Relaxed structures from a DFT study of Ta(HN(CH3)2)N adsorbed on N-terminated ε-TaN(10-11)

They can include metastable forms and reference structures, such as a clean host or a free molecule. Learned potentials proposed many of the starting structures, and made any amorphous part.

A slab (C2H7N50Ta49), relaxed in rev-vdW-DF2 with the first 56 atoms held:
108
Lattice="10.7408 0 0 0 10.4199 0 0 0 27.5" pbc="T T F"
N 3.712 1.023 6
N 9.083 3.628 6
N 3.712 6.233 6
N 9.083 8.838 6
Ta 5.541 0 6.553
Ta 0.17 2.605 6.553
Ta 5.541 5.21 6.553
Ta 0.17 7.815 6.553
Ta 2.224 0 6.961
N 7.594 0.559 6.961
Ta 7.594 2.605 6.961
N 2.224 3.164 6.961
Ta 2.224 5.21 6.961
N 7.594 5.769 6.961
Ta 7.594 7.815 6.961
N 2.224 8.374 6.961
Ta 9.648 0 7.369
Ta 4.277 2.605 7.369
Ta 9.648 5.21 7.369
Ta 4.277 7.815 7.369
N 0.735 1.023 7.922
N 6.106 3.628 7.922
N 0.735 6.233 7.922
N 6.106 8.838 7.922
N 5.292 1.023 8.447
N 10.662 3.628 8.447
N 5.292 6.233 8.447
N 10.662 8.838 8.447
Ta 7.12 0 9
Ta 1.75 2.605 9
Ta 7.12 5.21 9
Ta 1.75 7.815 9
Ta 3.803 0 9.408
N 9.174 0.559 9.408
Ta 9.174 2.605 9.408
N 3.803 3.164 9.408
Ta 3.803 5.21 9.408
N 9.174 5.769 9.408
Ta 9.174 7.815 9.408
N 3.803 8.374 9.408
Ta 0.486 0 9.816
Ta 5.857 2.605 9.816
Ta 0.486 5.21 9.816
Ta 5.857 7.815 9.816
N 2.315 1.023 10.369
N 7.685 3.628 10.369
N 2.315 6.233 10.369
N 7.685 8.838 10.369
N 6.872 1.023 10.894
N 1.501 3.628 10.894
N 6.872 6.233 10.894
N 1.501 8.838 10.894
Ta 8.7 0 11.447
Ta 3.33 2.605 11.447
Ta 8.7 5.21 11.447
Ta 3.33 7.815 11.447
Ta 0.016 2.599 11.846
Ta 0.02 7.811 11.849
N 5.388 8.391 11.799
Ta 5.378 0.001 11.861
N 0.015 0.558 11.857
N 5.381 3.148 11.869
Ta 5.398 5.188 11.858
N 0.014 5.771 11.858
Ta 2.074 0.011 12.274
Ta 7.431 2.6 12.267
Ta 2.07 5.206 12.267
Ta 7.453 7.806 12.26
N 3.881 1.024 12.822
N 9.267 3.626 12.791
N 3.916 6.219 12.806
N 9.289 8.841 12.793
N 8.408 1 13.339
N 8.408 6.191 13.34
N 3.054 8.798 13.315
N 3.045 3.604 13.373
Ta 5.036 7.799 13.841
Ta 10.356 0.009 13.946
Ta 10.337 5.244 13.928
Ta 4.964 2.567 13.95
N 1.605 0.62 14.285
Ta 1.474 2.616 14.256
N 6.982 3.183 14.324
Ta 6.851 5.203 14.295
N 1.612 5.813 14.295
N 7.039 8.4 14.323
Ta 6.852 10.415 14.262
Ta 1.597 7.835 14.467
Ta 9.086 2.646 14.594
Ta 9.131 7.838 14.6
Ta 3.65 5.316 14.655
Ta 3.634 10.272 14.72
N 5.337 0.906 15.169
N 10.727 3.59 15.161
N 10.71 8.816 15.196
N 5.412 6.242 15.279
N 2.77 8.926 16.016
Ta 4.127 7.643 16.346
H 6.732 7.808 16.698
H 6.123 9.999 17.437
N 6.073 7.883 17.499
H 6.227 5.805 17.851
C 6.278 9.19 18.164
C 6.337 6.744 18.409
H 7.295 9.265 18.584
H 7.357 6.798 18.823
H 5.547 9.3 18.977
H 5.616 6.767 19.238

A slab (C2H7N50Ta49), relaxed in rev-vdW-DF2 with the first 56 atoms held:
108
Lattice="10.7408 0 0 0 10.4199 0 0 0 27.5" pbc="T T F"
N 3.712 1.023 6
N 9.083 3.628 6
N 3.712 6.233 6
N 9.083 8.838 6
Ta 5.541 0 6.553
Ta 0.17 2.605 6.553
Ta 5.541 5.21 6.553
Ta 0.17 7.815 6.553
Ta 2.224 0 6.961
N 7.594 0.559 6.961
Ta 7.594 2.605 6.961
N 2.224 3.164 6.961
Ta 2.224 5.21 6.961
N 7.594 5.769 6.961
Ta 7.594 7.815 6.961
N 2.224 8.374 6.961
Ta 9.648 0 7.369
Ta 4.277 2.605 7.369
Ta 9.648 5.21 7.369
Ta 4.277 7.815 7.369
N 0.735 1.023 7.922
N 6.106 3.628 7.922
N 0.735 6.233 7.922
N 6.106 8.838 7.922
N 5.292 1.023 8.447
N 10.662 3.628 8.447
N 5.292 6.233 8.447
N 10.662 8.838 8.447
Ta 7.12 0 9
Ta 1.75 2.605 9
Ta 7.12 5.21 9
Ta 1.75 7.815 9
Ta 3.803 0 9.408
N 9.174 0.559 9.408
Ta 9.174 2.605 9.408
N 3.803 3.164 9.408
Ta 3.803 5.21 9.408
N 9.174 5.769 9.408
Ta 9.174 7.815 9.408
N 3.803 8.374 9.408
Ta 0.486 0 9.816
Ta 5.857 2.605 9.816
Ta 0.486 5.21 9.816
Ta 5.857 7.815 9.816
N 2.315 1.023 10.369
N 7.685 3.628 10.369
N 2.315 6.233 10.369
N 7.685 8.838 10.369
N 6.872 1.023 10.894
N 1.501 3.628 10.894
N 6.872 6.233 10.894
N 1.501 8.838 10.894
Ta 8.7 0 11.447
Ta 3.33 2.605 11.447
Ta 8.7 5.21 11.447
Ta 3.33 7.815 11.447
N 5.377 3.155 11.844
N 0.02 5.773 11.829
N 0.015 0.555 11.862
Ta 0.033 2.594 11.876
Ta 5.385 5.2 11.852
Ta 0.014 7.815 11.858
N 5.383 8.36 11.861
Ta 5.394 10.397 11.85
Ta 7.432 2.595 12.268
Ta 2.073 5.192 12.265
Ta 7.433 7.821 12.267
Ta 2.068 10.415 12.272
N 3.908 1.012 12.787
N 9.252 3.62 12.784
N 3.898 6.238 12.79
N 9.268 8.845 12.803
N 8.395 6.22 13.324
N 3.039 8.809 13.341
N 8.427 1.016 13.356
N 3.065 3.581 13.367
Ta 10.253 5.251 13.843
Ta 10.344 0.028 13.946
Ta 4.997 2.579 13.912
Ta 4.976 7.795 13.942
N 1.572 5.793 14.239
N 1.641 0.581 14.338
Ta 1.53 2.578 14.323
N 7.005 3.159 14.343
Ta 6.871 5.178 14.268
Ta 1.493 7.837 14.318
N 7.002 8.393 14.324
Ta 6.88 10.407 14.273
Ta 3.733 0.015 14.593
Ta 9.097 2.683 14.598
Ta 9.101 7.843 14.601
Ta 3.732 5.173 14.718
N 5.384 0.964 15.161
N 5.407 6.156 15.172
N 10.734 8.831 15.194
N 0.032 3.692 15.312
Ta 1.098 5.234 16.138
N 2.77 4.405 16.297
H 0.316 7.467 17.299
N 0.64 6.645 17.839
H 2.581 7.468 17.916
H 9.398 5.949 18.082
C 1.841 7.05 18.612
C 10.276 6.17 18.706
H 2.273 6.167 19.102
H 10.589 5.255 19.23
H 1.577 7.802 19.372
H 10.006 6.932 19.454

A slab (C2H7N50Ta49), relaxed in rev-vdW-DF2 with the first 56 atoms held:
108
Lattice="10.7408 0 0 0 10.4199 0 0 0 27.5" pbc="T T F"
N 3.712 1.023 6
N 9.083 3.628 6
N 3.712 6.233 6
N 9.083 8.838 6
Ta 5.541 0 6.553
Ta 0.17 2.605 6.553
Ta 5.541 5.21 6.553
Ta 0.17 7.815 6.553
Ta 2.224 0 6.961
N 7.594 0.559 6.961
Ta 7.594 2.605 6.961
N 2.224 3.164 6.961
Ta 2.224 5.21 6.961
N 7.594 5.769 6.961
Ta 7.594 7.815 6.961
N 2.224 8.374 6.961
Ta 9.648 0 7.369
Ta 4.277 2.605 7.369
Ta 9.648 5.21 7.369
Ta 4.277 7.815 7.369
N 0.735 1.023 7.922
N 6.106 3.628 7.922
N 0.735 6.233 7.922
N 6.106 8.838 7.922
N 5.292 1.023 8.447
N 10.662 3.628 8.447
N 5.292 6.233 8.447
N 10.662 8.838 8.447
Ta 7.12 0 9
Ta 1.75 2.605 9
Ta 7.12 5.21 9
Ta 1.75 7.815 9
Ta 3.803 0 9.408
N 9.174 0.559 9.408
Ta 9.174 2.605 9.408
N 3.803 3.164 9.408
Ta 3.803 5.21 9.408
N 9.174 5.769 9.408
Ta 9.174 7.815 9.408
N 3.803 8.374 9.408
Ta 0.486 0 9.816
Ta 5.857 2.605 9.816
Ta 0.486 5.21 9.816
Ta 5.857 7.815 9.816
N 2.315 1.023 10.369
N 7.685 3.628 10.369
N 2.315 6.233 10.369
N 7.685 8.838 10.369
N 6.872 1.023 10.894
N 1.501 3.628 10.894
N 6.872 6.233 10.894
N 1.501 8.838 10.894
Ta 8.7 0 11.447
Ta 3.33 2.605 11.447
Ta 8.7 5.21 11.447
Ta 3.33 7.815 11.447
Ta 5.392 5.204 11.848
N 0.017 5.787 11.799
Ta 5.386 10.413 11.846
N 0.011 0.543 11.87
Ta 0.027 2.583 11.859
N 5.383 3.165 11.858
Ta 0.007 7.817 11.862
N 5.386 8.373 11.857
Ta 7.439 2.601 12.266
Ta 2.083 5.202 12.255
Ta 7.445 7.825 12.275
Ta 2.06 10.414 12.268
N 3.896 1.02 12.791
N 9.286 3.615 12.803
N 3.921 6.234 12.79
N 9.251 8.838 12.826
N 3.032 3.584 13.339
N 8.424 6.192 13.315
N 3.036 8.814 13.341
N 8.418 1.002 13.376
Ta 10.412 5.19 13.838
Ta 4.959 2.637 13.927
Ta 4.987 7.825 13.947
Ta 10.333 10.38 13.951
Ta 6.846 0.011 14.259
N 1.609 0.581 14.324
Ta 1.476 2.599 14.299
N 6.977 3.206 14.294
N 1.675 5.793 14.308
Ta 1.481 7.806 14.266
N 6.977 8.434 14.288
Ta 6.964 5.228 14.461
Ta 3.715 0.043 14.594
Ta 3.755 5.24 14.593
Ta 9.009 2.724 14.655
Ta 9.009 7.655 14.724
N 5.358 0.985 15.161
N 5.336 6.213 15.196
N 10.707 8.718 15.17
N 0.047 3.654 15.306
N 8.13 6.315 16.023
Ta 9.465 5.01 16.347
H 1.846 4.869 17.061
H 1.257 6.451 17.659
H 0.674 2.789 17.79
C 1.396 5.392 17.92
N 0.079 4.767 18.203
C 0.227 3.35 18.621
H 9.979 2.925 18.84
H 2.071 5.309 18.787
H 10.384 5.285 18.975
H 0.872 3.267 19.51

A slab (C2H7N50Ta49), relaxed in rev-vdW-DF2 with the first 56 atoms held:
108
Lattice="10.7408 0 0 0 10.4199 0 0 0 27.5" pbc="T T F"
N 3.712 1.023 6
N 9.083 3.628 6
N 3.712 6.233 6
N 9.083 8.838 6
Ta 5.541 0 6.553
Ta 0.17 2.605 6.553
Ta 5.541 5.21 6.553
Ta 0.17 7.815 6.553
Ta 2.224 0 6.961
N 7.594 0.559 6.961
Ta 7.594 2.605 6.961
N 2.224 3.164 6.961
Ta 2.224 5.21 6.961
N 7.594 5.769 6.961
Ta 7.594 7.815 6.961
N 2.224 8.374 6.961
Ta 9.648 0 7.369
Ta 4.277 2.605 7.369
Ta 9.648 5.21 7.369
Ta 4.277 7.815 7.369
N 0.735 1.023 7.922
N 6.106 3.628 7.922
N 0.735 6.233 7.922
N 6.106 8.838 7.922
N 5.292 1.023 8.447
N 10.662 3.628 8.447
N 5.292 6.233 8.447
N 10.662 8.838 8.447
Ta 7.12 0 9
Ta 1.75 2.605 9
Ta 7.12 5.21 9
Ta 1.75 7.815 9
Ta 3.803 0 9.408
N 9.174 0.559 9.408
Ta 9.174 2.605 9.408
N 3.803 3.164 9.408
Ta 3.803 5.21 9.408
N 9.174 5.769 9.408
Ta 9.174 7.815 9.408
N 3.803 8.374 9.408
Ta 0.486 0 9.816
Ta 5.857 2.605 9.816
Ta 0.486 5.21 9.816
Ta 5.857 7.815 9.816
N 2.315 1.023 10.369
N 7.685 3.628 10.369
N 2.315 6.233 10.369
N 7.685 8.838 10.369
N 6.872 1.023 10.894
N 1.501 3.628 10.894
N 6.872 6.233 10.894
N 1.501 8.838 10.894
Ta 8.7 0 11.447
Ta 3.33 2.605 11.447
Ta 8.7 5.21 11.447
Ta 3.33 7.815 11.447
N 0.02 0.564 11.829
N 5.377 8.365 11.844
Ta 0.014 2.605 11.858
N 5.383 3.15 11.861
Ta 5.394 5.187 11.85
N 0.015 5.765 11.861
Ta 0.033 7.804 11.876
Ta 5.385 10.41 11.852
Ta 7.433 2.611 12.267
Ta 2.068 5.205 12.272
Ta 7.431 7.805 12.268
Ta 2.073 10.402 12.265
N 3.898 1.028 12.79
N 9.267 3.636 12.803
N 3.907 6.222 12.787
N 9.252 8.83 12.784
N 8.395 1.01 13.324
N 3.039 3.599 13.342
N 8.427 6.226 13.355
N 3.065 8.79 13.368
Ta 10.253 0.041 13.842
Ta 4.976 2.585 13.942
Ta 10.344 5.237 13.946
Ta 4.997 7.789 13.912
N 1.572 0.583 14.239
Ta 1.493 2.627 14.319
N 7.002 3.183 14.324
Ta 6.88 5.197 14.273
N 1.641 5.79 14.338
Ta 1.529 7.787 14.322
N 7.005 8.369 14.343
Ta 6.871 10.387 14.268
Ta 9.1 2.632 14.601
Ta 3.732 5.225 14.593
Ta 9.097 7.893 14.597
Ta 3.732 10.383 14.719
N 5.407 0.946 15.172
N 10.733 3.621 15.195
N 5.384 6.174 15.161
N 0.032 8.902 15.312
Ta 1.096 0.024 16.138
N 2.771 9.621 16.301
H 0.269 2.238 17.299
N 0.614 1.425 17.84
H 2.531 2.301 17.909
H 9.39 0.679 18.089
C 1.807 1.861 18.608
C 10.265 0.922 18.711
H 2.264 0.99 19.095
H 10.603 0.017 19.235
H 1.524 2.605 19.372
H 9.977 1.678 19.459
